Relaxed structures from a DFT study of interstitial H near the interface of SiO2 on the polar faces of 4H-SiC

They can include metastable forms and reference structures, such as a clean host or a free molecule. Learned potentials proposed many of the starting structures, and made any amorphous part.

A periodic cell (C91H9O63Si120, charge +1), relaxed in r2SCAN:
283
Lattice="11.0972 0 0 -0.4268 11.089 0 -0.8096 0.6209 25.9901" pbc="T T T"
C 4.049 4.646 0.497
C 3.15 7.641 0.625
C 7.931 1.068 0.75
C 1.867 2.399 0.745
C 0.946 5.317 0.719
C 6.139 6.88 0.699
C 8.243 9.062 0.698
C 2.306 10.59 0.743
C 10.831 0.133 0.761
C 4.931 1.645 0.837
C 9.985 3.069 0.781
C 7.013 3.906 0.801
C 9.16 6.093 0.806
C 0.16 8.311 0.793
C 5.279 9.833 0.789
Si 3.59 2.934 1.242
Si 2.727 5.869 1.171
Si 5.726 5.149 1.309
Si 4.857 8.096 1.341
Si 1.872 8.83 1.341
Si 7.007 10.345 1.292
Si 1.436 0.683 1.38
Si 6.626 2.213 1.449
Si 0.58 3.596 1.38
Si 8.724 4.344 1.4
Si -0.246 6.604 1.432
Si 7.834 7.346 1.354
Si 9.96 9.52 1.377
Si 4.006 11.018 1.422
Si 9.615 1.385 1.5
C 2.736 5.852 3.12
C 3.609 2.907 3.163
C 5.713 5.125 3.201
C 7.859 7.335 3.233
C 4.861 8.082 3.22
C 1.889 8.819 3.226
C 7.015 10.327 3.202
C 1.455 0.68 3.255
C 9.586 1.401 3.332
C 6.592 2.169 3.295
C 0.604 3.619 3.257
C 8.723 4.372 3.269
C -0.238 6.585 3.283
C 9.982 9.535 3.255
C 4.016 11.036 3.275
Si 2.323 4.137 3.827
Si 4.433 6.352 3.833
Si 6.576 8.581 3.848
Si 6.158 0.436 3.892
Si 3.166 1.188 3.872
Si 0.196 1.907 3.926
Si 8.3 2.651 3.922
Si 5.295 3.405 3.867
Si 10.433 4.858 3.898
Si 7.426 5.609 3.865
Si 1.48 7.083 3.852
Si 9.567 7.817 3.893
Si 3.588 9.306 3.888
Si 0.602 10.037 3.884
Si 8.712 10.763 3.908
C 2.332 4.132 5.734
C 4.442 6.35 5.732
C 1.482 7.08 5.745
C 6.578 8.572 5.742
C 6.158 0.422 5.771
C 3.172 1.181 5.767
C 0.191 1.904 5.796
C 8.292 2.641 5.789
C 5.299 3.389 5.757
C 10.434 4.857 5.772
C 7.431 5.603 5.752
C 9.573 7.815 5.772
C 3.595 9.306 5.771
C 0.611 10.037 5.775
C 8.713 10.763 5.784
Si 1.47 0.675 6.414
Si 9.571 1.401 6.403
Si 6.577 2.146 6.395
Si 3.6 2.9 6.401
Si 0.629 3.635 6.391
Si 8.72 4.371 6.389
Si 5.719 5.12 6.375
Si 2.751 5.851 6.39
Si -0.227 6.586 6.38
Si 7.855 7.334 6.375
Si 4.874 8.071 6.386
Si 1.894 8.803 6.401
Si 10 9.538 6.409
Si 7.006 10.283 6.412
Si 4.024 11.031 6.406
C 7.856 7.337 8.247
C 1.471 0.674 8.299
C 9.571 1.395 8.269
C 6.574 2.132 8.271
C 3.605 2.89 8.294
C 0.637 3.632 8.265
C 8.725 4.364 8.26
C 5.72 5.116 8.254
C 2.751 5.845 8.285
C -0.22 6.586 8.253
C 4.88 8.067 8.275
C 1.898 8.8 8.286
C 10.004 9.539 8.289
C 7.008 10.283 8.297
C 4.026 11.024 8.296
Si 9.156 6.119 8.842
Si 7.868 0.921 8.931
Si 1.902 2.404 8.937
Si 10.033 3.11 8.865
Si 6.986 3.863 8.853
Si 4.026 4.613 8.931
Si 1.046 5.35 8.923
Si 6.159 6.834 8.903
Si 3.181 7.568 8.928
Si 0.19 8.304 8.914
Si 8.291 9.049 8.918
Si 5.302 9.786 8.935
Si 2.323 10.525 8.927
Si -0.671 11.269 8.923
Si 4.875 1.656 8.952
C 10.047 3.095 10.724
C 6.981 3.848 10.701
C 9.158 6.119 10.689
C 7.875 0.921 10.838
C 1.902 2.409 10.84
C 4.034 4.609 10.836
C 1.048 5.343 10.831
C 6.163 6.828 10.797
C 3.189 7.566 10.832
C 0.188 8.294 10.801
C 8.292 9.044 10.809
C 5.306 9.782 10.836
C 2.321 10.522 10.811
C -0.672 11.273 10.812
C 4.876 1.65 10.876
Si 8.728 4.354 11.121
Si 1.469 0.673 11.423
Si 5.768 5.091 11.407
Si -0.261 6.56 11.414
Si 7.878 7.298 11.407
Si 1.891 8.797 11.43
Si 10.009 9.541 11.413
Si 9.584 1.425 11.47
Si 6.602 2.162 11.465
Si 3.597 2.899 11.512
Si 0.6 3.621 11.472
Si 2.76 5.842 11.472
Si 4.899 8.056 11.477
Si 7.017 10.277 11.456
Si 4.017 10.996 11.487
C 8.737 4.334 12.844
C 1.477 0.671 13.279
C 5.814 5.072 13.287
C -0.286 6.529 13.315
C 7.9 7.266 13.303
C 1.875 8.79 13.301
C 10.014 9.554 13.282
C 7.021 10.273 13.344
C 9.584 1.448 13.449
C 6.619 2.168 13.396
C 0.564 3.622 13.425
C 2.781 5.852 13.379
C 4.921 8.045 13.418
C 4.017 10.973 13.403
C 3.582 2.913 13.472
Si 7.634 5.433 13.819
Si 8.354 2.874 13.902
Si 10.193 4.789 13.872
Si 4.553 6.288 13.943
Si 1.419 7.068 13.915
Si 9.596 7.81 13.866
Si 0.618 10.038 13.899
Si 8.728 10.773 13.949
Si 6.165 0.418 13.97
Si 3.166 1.139 13.972
Si 0.228 1.869 14.006
Si 5.346 3.401 13.975
Si 6.663 8.52 13.983
Si 3.557 9.207 14.029
Si 2.247 4.185 14.058
C 8.717 4.404 15.169
H 1.257 7.144 15.362
O 9.544 7.942 15.498
O 0.676 10.201 15.547
O 6.034 0.409 15.586
O 2.972 1.016 15.607
O 5.508 3.596 15.61
O 4.79 6.136 15.575
O 6.994 8.557 15.618
O 3.33 8.918 15.642
O 8.735 10.517 15.584
O 0.447 1.653 15.667
O 2.001 4.449 15.681
Si 8.494 9.004 16.149
Si 1.546 0.532 16.23
H 8.697 4.447 16.254
Si 5.189 4.883 16.538
H 10.438 1.745 17.033
Si 6.242 0.711 17.14
Si 2.41 5.097 17.116
O 2.451 6.712 17.107
Si 3.116 8.196 17.087
O 7.46 1.764 17.276
O 3.89 4.532 17.438
O 6.285 5.229 17.671
O 4.6 8.106 17.712
O 8.771 8.946 17.718
O 4.912 1.394 17.79
O 6.129 10.365 17.844
O 1.245 11.476 17.832
O 10.047 1.526 17.893
O 2.166 9.077 18.056
Si 8.635 2.134 18.321
O 1.517 4.544 18.353
O 8.741 3.751 18.49
Si 5.61 9.009 18.572
O 8.975 6.45 18.685
Si 8.41 7.951 18.934
Si 1.501 10.271 18.909
O 6.798 8.02 19.039
Si 4.58 2.162 19.178
O 3.019 2.557 19.315
Si 5.902 4.986 19.266
O 5.517 3.426 19.457
Si 8.722 5.045 19.463
O 0.088 9.893 19.577
O 8.206 1.41 19.709
Si 1.899 3.656 19.664
H 4.849 5.875 19.75
O 4.817 9.487 19.882
O 7.255 5.191 20.135
O 0.547 2.942 20.209
O 2.484 10.619 20.178
O 4.958 1.096 20.34
O 9.055 8.535 20.288
O 9.824 4.829 20.624
Si 4.048 10.669 20.621
Si -0.961 9.628 20.768
O 2.441 4.594 20.913
Si 8.744 1.102 21.186
O 9.367 10.969 21.233
Si -0.515 3.558 21.28
O 9.52 2.43 21.71
O 1.049 6.663 21.762
O 7.43 0.742 22.085
O -0.19 9.007 22.054
Si 1.628 5.21 22.177
O 4.56 10.477 22.165
O 0.395 4.175 22.502
Si 0.191 7.617 22.75
Si 5.681 11.397 22.887
O 9.946 6.8 23.192
O 5.244 1.634 23.325
O 2.5 5.456 23.529
O 1.131 7.901 24.049
Si 4.023 2.209 24.085
O 8.777 4.489 24.101
O 2.601 1.561 24.221
O 4.163 3.737 24.196
O 9.692 2.058 24.323
O 5.065 6.013 24.315
O 3.905 8.186 24.268
O 6.621 8.326 24.268
O 2.355 10.121 24.319
O 8.662 10.422 24.328
O 6.109 10.761 24.301
O -0.032 11.295 24.329
Si 9.55 5.9 24.467
Si 3.663 5.218 24.622
Si 5.299 7.543 24.826
Si 2.414 8.561 24.768
Si 7.262 9.74 24.841
Si 1.462 11.308 24.898
Si 9.59 11.663 24.891
Si 8.735 3.156 25.05
O 7.35 2.204 25.333
O -0.133 5.682 25.282
O 8.506 6.794 25.344
H 0.964 3.041 25.64
H 6.232 4.476 25.699
H -0.674 8.879 25.688
H 4.423 10.471 25.687
H 4.503 2.034 25.791

A periodic cell (C91H9O63Si120, charge -1), relaxed in r2SCAN:
283
Lattice="11.0972 0 0 -0.4268 11.089 0 -0.8096 0.6209 25.9901" pbc="T T T"
C 4.045 4.648 0.522
C 3.151 7.644 0.632
C 4.911 1.664 0.691
C 0.948 5.316 0.726
C 6.134 6.872 0.707
C 8.247 9.058 0.697
C 2.316 10.59 0.721
C 10.831 0.136 0.762
C 7.928 1.058 0.763
C 1.874 2.404 0.762
C 9.987 3.068 0.787
C 7.013 3.903 0.795
C 9.161 6.089 0.808
C 0.165 8.313 0.796
C 5.298 9.795 0.849
Si 3.631 2.898 1.233
Si 2.74 5.864 1.16
Si 5.716 5.139 1.299
Si 7.829 7.345 1.339
Si 1.885 8.854 1.32
Si 7.008 10.336 1.296
Si 4.033 11.075 1.347
Si 1.456 0.679 1.359
Si 6.546 2.188 1.359
Si 0.588 3.59 1.374
Si 8.713 4.335 1.389
Si -0.244 6.607 1.424
Si 4.857 8.086 1.356
Si 9.96 9.522 1.363
Si 9.609 1.381 1.496
C 2.732 5.854 3.129
C 3.598 2.914 3.182
C 5.712 5.121 3.207
C 7.858 7.333 3.232
C 4.858 8.071 3.241
C 1.889 8.823 3.224
C 7.02 10.325 3.215
C 1.456 0.68 3.254
C 9.587 1.401 3.336
C 6.582 2.165 3.259
C 0.601 3.621 3.262
C 8.72 4.371 3.267
C -0.239 6.586 3.284
C 9.983 9.536 3.255
C 4.016 11.041 3.251
Si 5.291 3.394 3.847
Si 2.325 4.135 3.821
Si 4.429 6.345 3.831
Si 1.482 7.087 3.84
Si 6.573 8.581 3.841
Si 6.15 0.442 3.865
Si 3.173 1.19 3.853
Si 0.198 1.906 3.913
Si 8.281 2.645 3.892
Si 10.43 4.856 3.885
Si 7.421 5.607 3.852
Si 9.565 7.818 3.88
Si 3.59 9.32 3.864
Si 0.605 10.04 3.869
Si 8.712 10.764 3.901
C 2.327 4.136 5.742
C 4.439 6.347 5.741
C 1.48 7.084 5.746
C 6.578 8.572 5.746
C 6.157 0.425 5.766
C 3.171 1.181 5.767
C 0.19 1.906 5.796
C 8.288 2.642 5.78
C 5.3 3.389 5.756
C 10.431 4.86 5.772
C 7.43 5.605 5.752
C 9.572 7.817 5.771
C 3.594 9.31 5.768
C 0.609 10.039 5.774
C 8.714 10.764 5.786
Si 1.471 0.677 6.402
Si 9.569 1.405 6.388
Si 6.574 2.146 6.38
Si 3.599 2.901 6.387
Si 0.628 3.638 6.381
Si 8.717 4.37 6.374
Si 5.717 5.118 6.365
Si 2.748 5.852 6.383
Si -0.228 6.588 6.369
Si 7.853 7.335 6.364
Si 4.871 8.073 6.373
Si 1.895 8.807 6.388
Si 10 9.541 6.398
Si 7.003 10.286 6.397
Si 4.024 11.034 6.391
C 7.855 7.339 8.246
C 1.47 0.677 8.298
C 9.569 1.399 8.266
C 6.574 2.134 8.269
C 3.604 2.893 8.293
C 0.635 3.635 8.266
C 8.723 4.365 8.258
C 5.719 5.119 8.254
C 2.749 5.849 8.288
C -0.221 6.589 8.252
C 4.878 8.071 8.274
C 1.898 8.804 8.285
C 10.004 9.542 8.288
C 7.007 10.287 8.295
C 4.026 11.028 8.295
Si 6.985 3.865 8.845
Si 9.155 6.121 8.834
Si 7.867 0.924 8.921
Si 4.875 1.659 8.943
Si 1.901 2.408 8.928
Si 10.031 3.113 8.857
Si 4.025 4.616 8.923
Si 1.044 5.353 8.915
Si 6.157 6.838 8.894
Si 3.18 7.573 8.921
Si 0.19 8.307 8.906
Si 8.29 9.052 8.908
Si 5.301 9.791 8.926
Si 2.323 10.529 8.919
Si -0.672 11.273 8.913
C 10.046 3.099 10.722
C 6.98 3.852 10.7
C 9.157 6.123 10.686
C 7.874 0.926 10.836
C 1.902 2.413 10.839
C 4.032 4.614 10.835
C 1.046 5.348 10.83
C 6.162 6.834 10.795
C 3.188 7.572 10.832
C 0.188 8.299 10.8
C 8.292 9.049 10.807
C 5.306 9.787 10.834
C 2.322 10.528 10.811
C -0.673 11.278 10.809
C 4.875 1.655 10.877
Si 8.728 4.358 11.115
Si 1.468 0.678 11.418
Si 5.767 5.096 11.4
Si -0.262 6.565 11.408
Si 7.878 7.303 11.399
Si 1.892 8.803 11.428
Si 10.009 9.546 11.407
Si 7.017 10.282 11.449
Si 9.583 1.429 11.463
Si 6.601 2.167 11.461
Si 3.596 2.905 11.508
Si 0.599 3.626 11.466
Si 2.759 5.848 11.466
Si 4.898 8.063 11.471
Si 4.018 11.001 11.485
C 8.736 4.339 12.841
C 1.477 0.677 13.276
C 5.813 5.08 13.282
C -0.287 6.535 13.313
C 7.899 7.272 13.298
C 1.876 8.797 13.304
C 10.014 9.559 13.28
C 7.021 10.278 13.339
C 9.584 1.453 13.448
C 6.618 2.175 13.397
C 0.563 3.628 13.422
C 2.781 5.86 13.376
C 4.919 8.053 13.416
C 4.019 10.98 13.407
C 3.581 2.921 13.475
Si 7.634 5.439 13.814
Si 8.353 2.88 13.899
Si 10.193 4.794 13.868
Si 4.554 6.298 13.938
Si 1.419 7.074 13.913
Si 9.594 7.816 13.863
Si 0.617 10.046 13.898
Si 8.728 10.777 13.947
Si 6.168 0.423 13.973
Si 3.164 1.145 13.973
Si 0.229 1.874 14.003
Si 5.347 3.411 13.975
Si 6.661 8.527 13.978
Si 3.557 9.214 14.038
Si 2.246 4.194 14.057
C 8.716 4.41 15.166
H 1.257 7.15 15.36
O 9.538 7.945 15.495
O 0.67 10.21 15.546
O 6.061 0.403 15.588
O 2.966 1.017 15.605
O 5.517 3.62 15.606
O 4.796 6.158 15.568
O 6.989 8.562 15.612
O 8.733 10.516 15.581
O 0.45 1.663 15.662
O 1.995 4.471 15.676
O 3.335 8.929 15.653
Si 1.541 0.539 16.238
Si 8.486 9.005 16.151
H 8.695 4.451 16.252
Si 5.194 4.907 16.537
H 10.431 1.79 17.033
Si 6.233 0.727 17.149
Si 2.406 5.116 17.116
O 2.451 6.733 17.105
Si 3.11 8.222 17.111
O 7.467 1.759 17.292
O 3.888 4.556 17.421
O 4.898 1.45 17.727
O 6.284 5.27 17.667
O 8.758 8.947 17.717
O 4.582 8.139 17.758
O 1.239 11.487 17.836
O 10.049 1.543 17.888
O 6.085 10.387 17.879
O 2.145 9.099 18.065
Si 8.636 2.134 18.349
O 1.514 4.557 18.342
O 8.729 3.757 18.496
Si 5.586 9.038 18.64
O 8.96 6.459 18.691
Si 1.506 10.301 18.942
Si 8.403 7.964 18.951
Si 4.577 2.182 19.144
O 6.792 8.048 19.061
O 3.015 2.572 19.273
Si 5.901 5.008 19.266
O 5.513 3.45 19.408
Si 8.722 5.05 19.477
O 0.093 9.93 19.611
O 8.228 1.396 19.724
Si 1.901 3.667 19.663
H 4.849 5.898 19.745
O 4.816 9.497 19.964
O 7.251 5.204 20.137
O 0.544 2.954 20.184
O 2.505 10.659 20.181
O 5.005 1.103 20.253
O 9.069 8.55 20.285
O 9.83 4.833 20.622
Si 4.065 10.726 20.681
Si -0.955 9.639 20.809
O 2.451 4.605 20.887
Si 8.725 1.107 21.232
Si -0.499 3.561 21.286
O 9.353 10.966 21.268
O 9.533 2.439 21.701
O 1.072 6.635 21.777
O 7.417 0.793 22.115
O -0.178 8.973 22.061
Si 1.674 5.183 22.201
O 4.541 10.626 22.217
O 0.416 4.166 22.493
Si 0.21 7.583 22.769
Si 5.625 11.605 22.983
O 9.951 6.774 23.188
O 5.302 1.869 23.364
O 2.558 5.414 23.524
O 8.779 4.479 24.105
O 1.135 7.838 24.074
O 2.538 1.68 24.259
O 9.699 2.057 24.315
O 5.059 6.003 24.322
O 3.899 8.207 24.271
O 6.601 8.332 24.282
O 2.256 10.098 24.27
O 8.663 10.414 24.333
O 6.121 10.799 24.306
O -0.039 11.282 24.331
O 4.168 3.629 24.38
Si 9.551 5.886 24.474
Si 4.162 2 24.637
Si 3.707 5.098 24.638
Si 5.276 7.533 24.825
Si 2.403 8.576 24.767
Si 7.239 9.761 24.828
Si 1.496 11.394 24.839
H 3.992 11.665 24.936
Si 9.601 11.657 24.884
Si 8.739 3.141 25.053
O 7.383 2.171 25.348
O -0.137 5.667 25.291
O 8.512 6.79 25.344
H 1.01 3.029 25.654
H 6.221 4.496 25.691
H -0.67 8.89 25.69
H 4.471 10.411 25.747

A periodic cell (C91H9O63Si120, charge -1), relaxed in r2SCAN:
283
Lattice="11.0972 0 0 -0.4268 11.089 0 -0.8096 0.6209 25.9901" pbc="T T T"
C 4.086 4.677 0.499
C 4.981 1.683 0.644
C 6.187 6.94 0.635
C 8.012 1.108 0.707
C 8.343 9.076 0.708
C 2.38 10.592 0.715
C 10.909 0.148 0.754
C 1.925 2.422 0.771
C 10.066 3.1 0.778
C 7.073 3.95 0.754
C 1.032 5.339 0.768
C 9.241 6.116 0.787
C 3.21 7.622 0.752
C 0.237 8.326 0.795
C 5.345 9.855 0.777
Si 3.668 2.938 1.228
Si 5.773 5.196 1.245
Si 2.799 5.871 1.236
Si 7.078 10.369 1.23
Si 6.64 2.229 1.329
Si 7.892 7.368 1.309
Si 4.918 8.128 1.328
Si 1.947 8.856 1.327
Si 4.082 11.083 1.342
Si 1.516 0.69 1.363
Si 0.649 3.616 1.393
Si 8.782 4.367 1.362
Si -0.178 6.627 1.436
Si 10.039 9.537 1.371
Si 9.684 1.407 1.47
C 6.632 2.188 3.222
C 3.654 2.93 3.164
C 8.771 4.392 3.245
C 5.763 5.152 3.169
C 2.788 5.861 3.169
C 7.909 7.349 3.209
C 4.918 8.103 3.22
C 1.939 8.841 3.23
C 7.07 10.348 3.172
C 4.07 11.068 3.231
C 1.509 0.694 3.252
C 9.638 1.418 3.313
C 0.653 3.638 3.272
C -0.185 6.604 3.291
C 10.04 9.553 3.256
Si 6.206 0.46 3.843
Si 3.222 1.206 3.849
Si 5.345 3.423 3.825
Si 2.374 4.147 3.837
Si 7.469 5.627 3.834
Si 4.488 6.372 3.826
Si 6.627 8.603 3.821
Si 0.244 1.919 3.91
Si 8.334 2.665 3.872
Si 10.476 4.874 3.886
Si 1.532 7.105 3.854
Si 9.612 7.834 3.875
Si 3.642 9.337 3.856
Si 0.656 10.054 3.877
Si 8.758 10.781 3.881
C 6.195 0.439 5.745
C 5.338 3.404 5.736
C 2.366 4.141 5.746
C 7.465 5.617 5.736
C 4.482 6.363 5.733
C 6.617 8.587 5.73
C 3.209 1.192 5.758
C 0.224 1.914 5.79
C 8.322 2.653 5.759
C 10.465 4.87 5.768
C 1.517 7.095 5.752
C 9.606 7.828 5.764
C 3.633 9.324 5.758
C 0.645 10.05 5.775
C 8.747 10.776 5.769
Si 1.504 0.686 6.401
Si 9.6 1.414 6.379
Si 6.609 2.158 6.369
Si 3.638 2.91 6.386
Si 0.659 3.645 6.381
Si 8.748 4.38 6.367
Si 5.754 5.13 6.359
Si 2.786 5.862 6.383
Si -0.196 6.598 6.37
Si 7.886 7.347 6.358
Si 4.91 8.087 6.368
Si 1.931 8.818 6.389
Si 10.031 9.551 6.393
Si 7.038 10.298 6.388
Si 4.062 11.045 6.386
C 8.741 4.368 8.249
C 5.741 5.121 8.247
C -0.202 6.593 8.249
C 7.874 7.343 8.239
C 1.492 0.682 8.292
C 9.588 1.402 8.256
C 6.595 2.138 8.258
C 3.629 2.896 8.288
C 0.654 3.64 8.262
C 2.773 5.853 8.283
C 4.901 8.075 8.268
C 1.92 8.809 8.283
C 10.021 9.547 8.281
C 7.026 10.291 8.286
C 4.05 11.032 8.287
Si 7.002 3.865 8.845
Si 9.172 6.122 8.831
Si 7.884 0.927 8.918
Si 4.896 1.66 8.943
Si 1.921 2.412 8.925
Si 10.047 3.116 8.853
Si 4.046 4.619 8.923
Si 1.064 5.358 8.915
Si 6.175 6.839 8.894
Si 3.2 7.575 8.92
Si 0.207 8.312 8.903
Si 8.305 9.056 8.907
Si 5.32 9.793 8.928
Si 2.345 10.534 8.918
Si -0.655 11.276 8.909
C 10.048 3.095 10.715
C 6.983 3.844 10.7
C 9.161 6.117 10.681
C 7.877 0.921 10.833
C 1.908 2.412 10.828
C 4.039 4.611 10.833
C 1.053 5.346 10.827
C 6.167 6.827 10.794
C 3.193 7.567 10.826
C 0.19 8.298 10.793
C 8.292 9.047 10.805
C 5.309 9.781 10.837
C 2.33 10.527 10.806
C -0.669 11.275 10.802
C 4.882 1.649 10.876
Si 8.73 4.352 11.116
Si 1.472 0.677 11.411
Si 5.77 5.089 11.408
Si -0.26 6.563 11.407
Si 7.881 7.297 11.399
Si 1.894 8.8 11.42
Si 10.008 9.543 11.407
Si 9.584 1.422 11.463
Si 6.604 2.155 11.473
Si 3.599 2.899 11.506
Si 0.601 3.621 11.457
Si 2.766 5.844 11.471
Si 4.898 8.052 11.477
Si 7.015 10.28 11.46
Si 4.023 10.996 11.495
C 8.727 4.327 12.841
C 1.465 0.673 13.263
C 5.807 5.063 13.292
C -0.299 6.528 13.308
C 7.89 7.261 13.293
C 1.865 8.789 13.287
C 10.002 9.55 13.277
C 9.57 1.438 13.443
C 6.609 2.153 13.417
C 0.55 3.616 13.4
C 2.775 5.85 13.384
C 4.904 8.033 13.42
C 7.004 10.271 13.353
C 4.008 10.969 13.419
C 3.57 2.909 13.46
Si 7.626 5.427 13.818
Si 8.345 2.867 13.903
Si 10.186 4.783 13.862
Si 1.406 7.07 13.905
Si 9.581 7.809 13.871
Si 0.606 10.04 13.881
Si 6.146 0.406 14.033
Si 3.147 1.138 13.971
Si 0.21 1.866 13.994
Si 5.332 3.39 13.979
Si 2.227 4.178 14.044
Si 4.551 6.275 13.971
Si 6.641 8.511 13.968
Si 3.538 9.198 14.041
Si 8.713 10.761 13.96
C 8.715 4.398 15.167
H 1.22 7.163 15.345
O 9.501 7.935 15.502
O 0.649 10.213 15.518
O 2.93 1.032 15.599
O 0.398 1.658 15.65
O 5.466 3.557 15.612
O 4.809 6.098 15.6
O 6.938 8.533 15.596
O 3.288 8.897 15.64
O 8.699 10.485 15.592
O 1.934 4.432 15.652
O 5.568 11.461 15.655
Si 1.499 0.543 16.221
Si 8.423 8.973 16.159
H 8.7 4.438 16.253
Si 5.134 4.819 16.574
O 2.378 6.685 17.047
H 10.31 1.698 17.117
Si 2.333 5.078 17.096
Si 2.973 8.199 17.095
Si 6.117 0.628 17.253
O 7.312 1.712 17.399
O 3.799 4.492 17.413
O 8.592 8.875 17.729
O 6.193 5.048 17.764
O 4.409 8.125 17.802
O 1.152 11.486 17.806
O 4.776 1.23 17.932
O 1.897 9.035 17.948
O 9.894 1.442 17.95
O 5.992 10.288 17.968
O 1.431 4.548 18.324
Si 8.511 2.11 18.41
O 8.688 3.731 18.502
O 8.762 6.427 18.75
Si 5.388 8.985 18.751
Si 1.311 10.241 18.878
Si 8.194 7.931 18.978
O 6.592 7.962 19.113
O 2.865 2.501 19.24
Si 4.379 1.936 19.354
Si 5.768 4.753 19.353
O -0.201 9.963 19.401
Si 8.591 5.003 19.51
O 5.369 3.204 19.569
Si 1.829 3.646 19.632
O 8.09 1.483 19.838
H 4.722 5.667 19.802
O 4.583 9.381 20.058
O 2.245 10.466 20.148
O 0.447 3.006 20.17
O 7.128 5.003 20.203
O 8.834 8.59 20.291
O 4.521 0.918 20.577
O 9.722 4.871 20.652
Si 9.954 9.686 20.679
O 2.443 4.555 20.858
Si 3.738 10.401 21.029
Si 8.673 1.208 21.314
Si -0.545 3.634 21.29
O 9.205 10.993 21.273
O 1.077 6.643 21.577
O 9.553 2.486 21.761
O -0.246 9.022 21.835
Si 1.662 5.228 22.116
O 4.97 10.522 22.244
O 7.451 1.117 22.36
O 0.398 4.246 22.474
Si 0.367 7.734 22.553
Si 2.924 9.238 23.119
Si 5.741 11.58 23.137
O -0.876 6.927 23.26
O 2.518 5.492 23.468
O 1.57 8.289 23.482
O 5.152 1.55 23.805
O 4.127 8.524 24.032
O 8.988 4.55 24.098
O 2.623 10.477 24.155
O 9.84 2.086 24.336
O 4.27 3.814 24.258
O 4.996 6.178 24.264
O 6.78 8.34 24.267
O 8.819 10.405 24.328
O 0.081 11.287 24.307
O 2.567 1.837 24.443
Si 9.758 5.971 24.468
O 6.302 10.827 24.459
Si 3.679 5.26 24.584
Si 4.102 2.304 24.742
Si 5.328 7.704 24.717
Si 7.414 9.743 24.85
Si 1.586 11.447 24.853
Si 9.717 11.671 24.875
Si 8.875 3.198 25.029
O 7.485 2.255 25.301
O 0.056 5.756 25.312
O 8.678 6.834 25.336
H 6.291 4.545 25.648
H 2.388 8.279 25.648
H 1.032 3.064 25.668
H -0.592 8.9 25.689
H 4.458 10.46 25.677
